Relaxed structures: amorphous In57Sn26W17 oxide

A learned potential made each cell by melting and quenching, and DFT then relaxed it at 0 K.

A cell of the glass, with its volume free (In20O66Sn9W6), relaxed in r2SCAN+rVV10:
101
Lattice="10.969 0 0 0 10.969 0 0 0 10.969" pbc="T T T"
O 8.636 9.7 0.025
O 0.99 9.129 0.146
O 1.105 6.256 0.189
O 3.988 5.656 0.392
In 3.161 0.27 0.507
O 7.661 3.829 0.466
In 0.857 4.159 0.549
O 5.638 8.418 0.459
O 9.46 1.672 0.575
In 6.739 10.72 0.62
Sn 4.194 3.43 0.68
O 6.581 6.279 1.197
W 4.572 7.197 1.179
In 8.203 7.923 1.311
O 4.33 1.588 1.622
O 2.946 7.915 1.776
O 2.515 3.799 1.903
O 7.319 1.226 2.074
O 10.184 7.666 2.135
O 10.364 10.471 2.13
O 0.168 2.954 2.218
O 5.438 3.885 2.194
Sn 0.835 8.97 2.165
O 7.139 9.418 2.284
O 2.05 10.652 2.255
O 8.918 4.921 2.425
In 8.93 2.849 2.537
O 1.066 5.726 2.74
O 4.899 6.788 2.909
In 6.762 5.27 3.131
In 5.668 2.017 3.208
In 0.489 0.878 3.295
In 8.281 10.712 3.401
Sn 10.135 6.1 3.467
W 1.511 3.921 3.588
In 2.85 6.675 3.621
O 8.176 6.869 3.949
O 1.348 8.249 3.946
O 9.464 1.464 4.035
O 7.365 3.244 4.046
O 1.757 2.253 4.302
O 10.949 4.336 4.452
O 2.818 4.733 4.57
O 9.138 9.393 4.691
O 6.699 0.629 4.789
O 4.408 2.424 4.84
O 5.748 5.408 4.951
O 1.067 10.851 5.118
O 3.578 7.681 5.234
O 10.225 6.844 5.334
O 6.675 8.757 5.286
Sn 2.402 9.284 5.34
O 3.866 10.667 5.277
W 8.467 7.902 5.549
Sn 7.992 2.152 5.633
In 2.829 1.438 5.913
Sn 4.913 3.941 5.99
Sn 5.694 10.298 6.075
In 5.383 7.079 6.269
O 9.26 3.578 6.422
O 8.904 0.6 6.538
O 7.49 6.907 6.729
O 6.501 3.005 6.873
In 10.865 10.62 6.939
O 9.529 8.537 7.032
O 1.374 8.96 6.983
O 4.315 5.44 7.13
In 0.376 7.17 7.099
O 4.745 8.887 7.248
O 3.642 2.768 7.455
O 5.977 0.483 7.644
O 1.66 0.86 7.564
O 0.641 3.408 7.975
W 9.894 3.988 8.05
O 10.097 5.746 7.954
In 8.007 0.225 8.372
O 1.986 6.512 8.532
O 7.19 9.308 8.648
In 5.441 2.212 8.676
O 9.236 2.154 8.667
O 9.983 10.485 8.864
Sn 2.088 2.24 8.965
O 8.084 4.265 9.008
In 3.817 5.45 9.105
O 0.048 7.967 9.119
In 8.953 8.404 9.141
O 5.622 6.663 9.257
In 5.238 8.852 9.263
O 7.167 1.469 9.983
O 3.823 1.855 10.019
O 5.381 4.012 9.952
O 2.445 3.959 10.097
W 1.541 7.553 10.068
O 3.332 8.036 10.142
O 10.24 3.846 10.209
Sn 6.975 5.528 10.246
W 8.603 2.734 10.363
O 8.484 6.86 10.436
O 1.324 1.098 10.546
O 4.939 10.561 10.515
In 10.537 10.834 10.875

A cell of the glass, with its volume free (In20O66Sn9W6), relaxed in r2SCAN+rVV10:
101
Lattice="10.916 0 0 0 10.916 0 0 0 10.916" pbc="T T T"
In 10.102 5.408 0.05
O 7.662 5.327 0.122
O 0.922 6.521 0.122
O 10.463 3.477 0.923
O 2.461 8.776 0.923
W 6.958 3.46 1.066
Sn 7.695 7.191 1.094
In 6.72 10.882 1.145
In 1.161 10.503 1.153
O 4.881 9.816 1.336
O 6.071 1.961 1.4
O 8.681 0.663 1.454
O 3.196 3.198 1.458
O 9.55 6.45 1.782
O 7.567 9.042 1.829
O 5.724 4.599 1.872
O 10.618 9.315 1.912
Sn 3.831 5.185 2.006
In 0.694 7.451 1.962
O 2.841 0.506 2.181
O 0.206 1.292 2.184
O 8.302 3.447 2.271
O 4.477 7.203 2.301
W 3.793 8.858 2.39
O 2.089 5.84 2.498
W 10.324 2.816 2.653
O 7.132 6.634 2.997
In 9.146 10.284 3.077
W 2.95 2.009 3.151
O 1.127 3.302 3.28
O 2.085 8.68 3.323
O 6.971 10.604 3.739
O 4.611 1.811 3.769
In 6.526 8.516 3.781
O 9.42 1.65 3.867
In 9.012 6.294 3.87
O 0.176 6.764 3.934
O 3.578 4.063 4.015
O 4.506 9.4 3.976
O 9.852 4.252 4.115
In 1.474 5.077 4.342
O 8.601 8.452 4.35
O 2.101 1.436 4.611
O 10.765 9.87 4.798
O 6.933 2.443 4.999
Sn 1.242 8.172 5.07
O 6.403 4.992 5.182
Sn 8.819 2.898 5.337
Sn 5.112 3.407 5.281
In 6.179 0.436 5.495
O 2.492 6.57 5.529
O 5.593 7.632 5.649
In 0.952 0.302 5.977
Sn 9.276 9.061 6.125
O 8.105 6.645 6.17
O 10.614 7.563 6.221
O 2.26 9.462 6.216
O 8.106 10.701 6.296
O 10.201 1.789 6.39
O 4.838 1.848 6.511
O 0.962 4.622 6.547
W 6.399 6.207 6.558
O 8.991 4.206 6.782
O 4.56 4.84 6.773
In 3.993 8.625 6.977
Sn 2.725 5.386 7.26
In 10.088 5.939 7.315
O 5.418 10.214 7.297
O 10.479 10.125 7.505
O 1.749 1.296 7.579
Sn 9.063 0.701 7.831
O 7.422 1.902 7.88
In 0.62 3.004 7.93
O 8.568 8.488 7.997
O 6.885 5.235 8.137
O 5.511 7.267 8.077
O 2.877 7.069 8.173
In 5.507 1.231 8.486
In 8.201 3.68 8.723
O 0.019 7.432 8.685
O 2.355 4.013 8.806
O 9.952 2.171 8.931
O 10.042 4.783 9.038
O 3.508 9.368 9.137
In 2.235 0.145 9.194
W 9.892 8.832 9.274
In 5.696 9.076 9.336
O 3.8 1.533 9.665
O 9.152 10.607 9.651
In 5.716 5.779 9.836
In 2.071 7.795 9.899
O 0.703 9.494 9.922
O 6.358 10.876 9.972
O 5.61 3.622 10.118
Sn 3.587 3.388 10.345
O 8.043 2.787 10.606
O 9.065 7.922 10.574
O 1.067 1.111 10.652
O 6.138 7.593 10.74
O 3.791 5.429 10.846
In 9.847 1.406 10.853

A cell of the glass, with its volume free (In20O66Sn9W6), relaxed in r2SCAN+rVV10:
101
Lattice="10.9898 0 0 0 10.9898 0 0 0 10.9898" pbc="T T T"
O 10.121 9.36 0.127
O 3.449 0.937 0.196
O 7.917 4.782 0.254
In 1.65 10.983 0.428
O 10.731 0.769 0.464
O 5.42 2.661 0.481
O 7.281 8.144 0.515
O 5.266 5.581 0.619
O 10.796 3.57 0.781
O 2.71 3.751 0.869
O 1.956 9.065 0.972
O 9.969 6.851 1.06
Sn 6.464 4.113 1.487
O 6.141 10.892 1.486
Sn 3.762 2.273 1.698
In 8.927 8.494 1.728
In 9.6 4.996 1.773
In 3.44 5.487 1.859
Sn 10.718 1.954 2.079
O 1.782 1.561 2.201
O 8.744 1.854 2.403
O 3.257 7.471 2.453
O 8.732 10.327 2.584
W 7.334 0.501 2.677
O 4.697 3.891 2.762
O 7.866 4.607 2.884
O 6.549 2.258 3.16
O 0.314 8.524 3.309
W 2.109 8.524 3.32
O 10.563 3.432 3.433
O 2.801 10.192 3.375
O 7.891 7.617 3.461
O 3.976 1.541 3.654
O 2.388 5.267 3.683
O 0.098 0.583 3.803
O 10.461 5.925 3.753
O 5.492 6.019 3.82
O 5.391 8.76 4.094
O 6.756 10.912 4.239
Sn 1.967 1.13 4.251
In 8.586 3.232 4.323
Sn 5.266 3.007 4.601
W 6.384 7.351 4.564
Sn 0.728 4.63 4.656
In 9.664 7.44 4.793
In 4.666 10.604 4.803
O 2.438 7.918 5.022
O 1.766 2.909 5.177
In 3.606 5.955 5.28
O 6.913 3.861 5.437
In 10.152 10.857 5.522
O 9.067 1.712 5.696
O 9.026 9.211 5.655
O 2.828 0.161 5.756
O 5.447 1.432 5.893
O 4.277 4.066 6.039
O 10.205 4.225 6.026
O 7.661 6.968 5.952
O 5.126 7.118 6.135
O 1.786 5.475 6.356
O 0.856 9.608 6.667
O 5.438 10.019 6.733
O 0.449 1.04 6.791
O 10.472 7.024 6.786
In 2.461 3.413 7.143
In 1.509 7.599 7.193
Sn 10.023 2.448 7.314
In 6.678 4.247 7.426
O 7.754 0.329 7.468
W 6.069 0.635 7.499
In 8.403 8.371 7.497
W 1.89 10.885 7.642
Sn 10.128 5.325 7.858
In 4.902 8.266 7.914
O 2.968 1.462 7.971
O 8.68 3.917 8.049
O 3.134 9.648 8.015
O 5.896 2.46 8.221
O 0.542 3.513 8.224
O 3.283 6.963 8.361
O 9.621 9.703 8.61
O 5.995 5.652 8.742
O 6.778 8.512 8.773
O 8.882 6.756 8.889
O 9.709 1.448 9.018
O 5.438 0.162 9.197
O 3.175 3.804 9.151
O 1.096 8.29 9.189
O 1.078 10.972 9.299
O 0.258 5.707 9.465
In 4.352 2.038 9.647
In 4.184 5.507 9.722
W 9.666 10.887 9.969
In 10.446 7.527 10.161
O 4.568 8.466 10.205
In 1.25 4.109 10.336
In 7.21 6.502 10.256
Sn 2.661 8.068 10.356
O 8.005 10.986 10.536
In 6.237 9.706 10.609
O 2.561 6.176 10.974

A cell of the glass, with its volume free (In20O66Sn9W6), relaxed in r2SCAN+rVV10:
101
Lattice="11.1442 0 0 0 11.1442 0 0 0 11.1442" pbc="T T T"
O 3.737 1.438 0.149
O 3.973 7.405 0.248
O 1.141 8.436 0.163
O 6.495 7.567 0.366
O 0.883 5.766 0.514
O 9.684 7.448 0.679
W 5.064 8.825 0.669
W 0.318 3.934 0.782
In 5.652 5.674 0.778
O 8.288 2.073 0.9
O 3.926 4.486 0.933
W 8.3 8.622 0.927
O 3.699 10.182 0.97
O 1.207 0.434 1.122
O 6.682 9.855 1.319
W 2.917 0.603 1.591
O 7.214 4.477 1.619
In 10.089 0.74 1.732
Sn 0.361 7.363 1.673
O 9.232 9.914 1.758
O 10.649 2.815 1.917
O 5.911 1.607 1.994
W 7.277 2.722 2.3
O 7.766 7.562 2.465
O 3.299 2.02 2.635
O 1.403 4.275 2.584
O 4.865 8.784 2.585
Sn 3.209 5.196 2.665
O 5.031 6.039 2.774
O 2.229 6.987 2.752
In 8.591 5.701 3.008
O 0.383 8.774 3.128
In 6.457 10.819 3.106
O 10.56 6.255 3.167
O 2.593 10.704 3.247
O 8.095 1.081 3.314
O 8.588 3.546 3.572
In 2.994 8.725 3.648
O 10.814 0.89 3.665
O 6.125 3.176 3.938
In 6.013 7.481 3.93
Sn 4.372 2.265 4.384
O 3.482 4.173 4.376
O 5.025 0.281 4.459
O 6.916 9.309 4.523
Sn 9.36 1.861 4.725
In 1.364 3.819 4.692
O 7.389 6.097 4.659
Sn 0.278 7.504 4.692
In 1.149 0.002 4.756
O 2.404 1.793 5.02
O 4.397 8.356 5.162
O 10.649 3.212 5.414
O 1.309 5.966 5.403
In 7.144 4.294 5.516
O 1.507 9.113 5.463
O 9.802 7.837 5.726
In 8.503 9.53 5.788
O 9.732 0.097 5.871
O 8.01 2.485 6.104
Sn 5.182 9.993 6.08
O 4.761 2.345 6.399
O 6.933 10.925 6.563
O 1.092 0.545 6.904
O 1.71 3.665 6.914
Sn 2.76 1.867 7.021
O 3.615 10.95 7.028
O 8.55 4.993 7.141
O 5.947 4.933 7.22
In 6.611 1.667 7.388
In 10.424 3.945 7.368
In 1.941 5.727 7.436
In 1.967 9.591 7.572
In 9.333 6.962 7.689
O 8.43 8.804 7.718
Sn 10.35 0.339 7.783
O 5.609 8.99 7.759
O 11.026 5.816 8.04
O 2.235 7.647 8.195
O 10.491 2.224 8.462
O 11.089 9.785 8.489
O 8.521 0.427 8.633
W 6.959 4.868 8.7
Sn 7.081 9.97 8.739
O 3.407 2.105 8.841
O 7.592 3.159 8.924
O 6.053 0.644 9.066
O 2.746 5.226 9.324
O 7.891 6.274 9.261
In 4.123 0.218 9.542
O 2.396 10.327 9.509
O 5.664 4.775 9.993
In 9.074 2.062 10.058
In 2.254 7.035 10.193
O 5.312 9.668 10.239
In 3.428 3.535 10.31
O 8.127 9.241 10.366
In 0.595 10.263 10.484
O 10.238 0.485 10.834
O 10.079 3.945 10.756
O 1.486 2.97 11.046

A cell of the glass, with its volume free (In20O66Sn9W6), relaxed in r2SCAN+rVV10:
101
Lattice="11.0219 0 0 0 11.0219 0 0 0 11.0219" pbc="T T T"
W 7.194 9.391 0.017
In 2.466 5.401 0.089
In 9.351 6.086 0.051
O 0.605 2.012 0.176
O 8.942 10.16 0.192
O 0.697 10.393 0.249
O 6.448 5.41 0.497
O 3.897 3.93 0.586
O 5.712 8.122 0.817
O 0.569 5.114 0.856
In 10.554 8.797 0.947
Sn 1.979 0.697 0.955
O 8.865 4.245 1
O 6.5 2.596 1.245
O 3.729 6.702 1.281
In 10.648 3.293 1.407
O 6.725 10.459 1.508
O 1.402 7.786 1.645
O 3.398 9.547 1.57
W 5.728 6.408 1.814
O 9.803 7.042 1.815
O 3.56 1.243 1.988
O 9.397 1.669 2.074
In 4.519 3.121 2.356
In 4.974 10.863 2.54
O 1.019 1.093 2.847
Sn 7.528 1.996 2.837
In 0.324 6.043 2.766
O 7.021 6.974 2.842
W 2.833 8.029 2.769
O 10.238 9.521 2.98
O 5.354 4.983 3.058
O 4.594 7.683 3.305
O 0.046 3.963 3.405
Sn 10.209 0.431 3.481
O 2.825 3.752 3.452
O 5.677 1.735 3.566
O 2.247 6.47 3.736
O 8.239 0.538 4.04
O 2.314 9.245 3.974
O 8.003 3.524 4.1
Sn 1.606 2.459 4.28
O 10.759 7.183 4.443
O 8.074 8.736 4.444
O 5.24 10.165 4.5
In 6.051 8.197 4.745
W 9.813 8.628 4.802
O 3.124 1.292 5.01
In 6.495 4.576 5.016
O 10.809 1.773 5.095
In 9.846 3.701 5.093
In 3.046 5.128 5.128
O 10.573 10.336 5.199
In 3.223 10.222 5.568
O 4.638 3.893 5.687
O 5.859 6.418 5.695
In 7.151 10.981 5.687
O 1.402 3.838 5.834
O 9.266 5.571 5.87
Sn 4.465 2.022 6.321
O 6.416 1.811 6.376
O 3.809 8.496 6.63
O 9.666 8.507 6.597
O 6.598 9.207 6.636
O 1.581 10.774 6.771
Sn 10.693 0.438 6.93
O 8.699 0.664 6.983
O 3.037 5.946 7.09
O 4.447 0.092 7.238
O 9.464 3.349 7.213
O 7.201 4.515 7.18
O 1.153 7.955 7.506
W 9.237 5.231 7.676
In 6.255 6.257 7.734
O 3.253 2.353 7.852
In 1.313 3.584 7.917
W 2.756 7.542 7.928
In 7.707 2.343 7.955
O 8.333 6.888 8.047
O 10.95 5.322 8.139
Sn 5.34 9.489 8.16
O 0.482 1.674 8.35
In 2.459 0.337 8.513
Sn 9.35 8.645 8.606
O 10.437 10.326 8.643
O 5.101 7.524 8.76
O 3.275 9.37 8.942
O 7.587 9.514 9.087
O 6.067 3.069 9.349
O 2.418 4.21 9.456
O 8.548 4.79 9.473
In 4.018 2.879 9.839
O 2.641 7.078 9.766
O 8.537 1.997 9.894
O 10.35 7.695 10.043
O 5.537 9.986 10.146
In 10.187 0.719 10.234
O 3.128 0.985 10.323
Sn 7.434 3.542 10.779
In 3.925 8.505 10.79
O 7.921 7.766 11.011

A cell of the glass, with its volume free (In20O66Sn9W6), relaxed in r2SCAN+rVV10:
101
Lattice="10.9531 0 0 0 10.9531 0 0 0 10.9531" pbc="T T T"
In 5.382 4.734 0.032
O 4.595 2.747 0.088
O 5.433 8.586 0.131
O 9.945 2.76 0.26
W 1.128 9.79 0.361
O 8.341 8.131 0.65
O 2.937 9.187 0.684
O 4.72 0.301 0.888
In 8.365 4.046 0.863
O 1.756 0.655 0.957
O 1.925 3.235 1.308
Sn 3.402 1.83 1.431
O 6.795 5.403 1.358
In 8.686 10.153 1.384
O 7.215 2.339 1.509
In 2.479 5.266 1.536
O 9.521 5.904 1.55
In 0.257 2.139 1.881
Sn 4.435 8.696 1.908
O 0.71 9.439 2.081
O 4.25 4.227 2.31
In 7.637 7.006 2.302
O 3.397 7.064 2.531
O 9.874 0.723 2.617
O 0.95 5.907 2.743
O 9.465 3.434 2.878
O 7.299 10.829 2.854
O 6.061 8.143 3.133
Sn 8.075 1.78 3.184
O 9.409 9.11 3.17
O 3.912 1.947 3.432
Sn 10.125 5.257 3.407
O 4.003 9.755 3.66
O 1.341 0.354 3.794
O 6.653 3.291 3.822
O 1.134 3.263 3.932
W 0.081 9.984 3.9
W 4.968 3.779 3.956
O 8.407 6.107 4.011
In 2.084 6.837 4.227
O 5.067 5.482 4.493
O 0.853 8.536 4.58
In 8.024 9.959 4.669
In 3.201 0.512 4.857
Sn 5.02 8.475 4.867
O 8.046 1.228 5.046
O 0.082 5.504 5.186
O 10.092 10.579 5.339
O 2.544 5.1 5.512
O 4.488 3.2 5.645
W 1.22 3.712 5.626
O 3.31 7.769 5.61
O 6.137 9.93 5.7
In 7.586 6.386 5.908
O 8.613 8.312 5.956
O 10.561 3.037 6.121
O 5.819 7.37 6.27
O 2.232 2.37 6.375
O 2.093 10.549 6.441
O 4.647 0.827 6.551
In 9.174 1.616 6.681
In 4.444 5.814 6.673
O 6.403 4.856 6.826
In 10.631 6.346 7.054
O 8.857 5.451 7.264
O 7.387 0.639 7.422
In 2.445 8.726 7.379
W 4.261 2.486 7.469
O 0.419 8.154 7.485
W 6.014 10.487 7.567
In 9.463 9.146 7.662
O 0.914 4.757 7.776
O 10.076 0.134 7.982
In 1.437 0.731 8.024
O 3.672 4.27 8.025
O 4.404 9.456 8.005
O 5.85 2.703 8.12
O 3.157 6.91 8.118
O 7.093 9.172 8.283
O 8.878 2.856 8.394
Sn 7.482 4.436 8.484
O 3.295 1.634 8.717
Sn 2.37 5.435 9.098
O 9.123 7.684 9.13
O 0.512 2.011 9.239
O 5.579 0.356 9.264
In 10.622 3.853 9.364
O 6.3 5.918 9.4
O 1.958 10.096 9.462
In 9.535 1.167 9.8
In 7.021 7.797 9.88
O 9.022 5.138 9.99
In 4.087 10.041 10.056
O 6.974 3.402 10.218
O 0.757 5.468 10.373
O 7.852 0.297 10.7
O 3.498 5.551 10.729
Sn 10.013 6.809 10.721
O 0.562 8.106 10.792
Sn 6.227 1.506 10.873
O 10.421 10.543 10.944
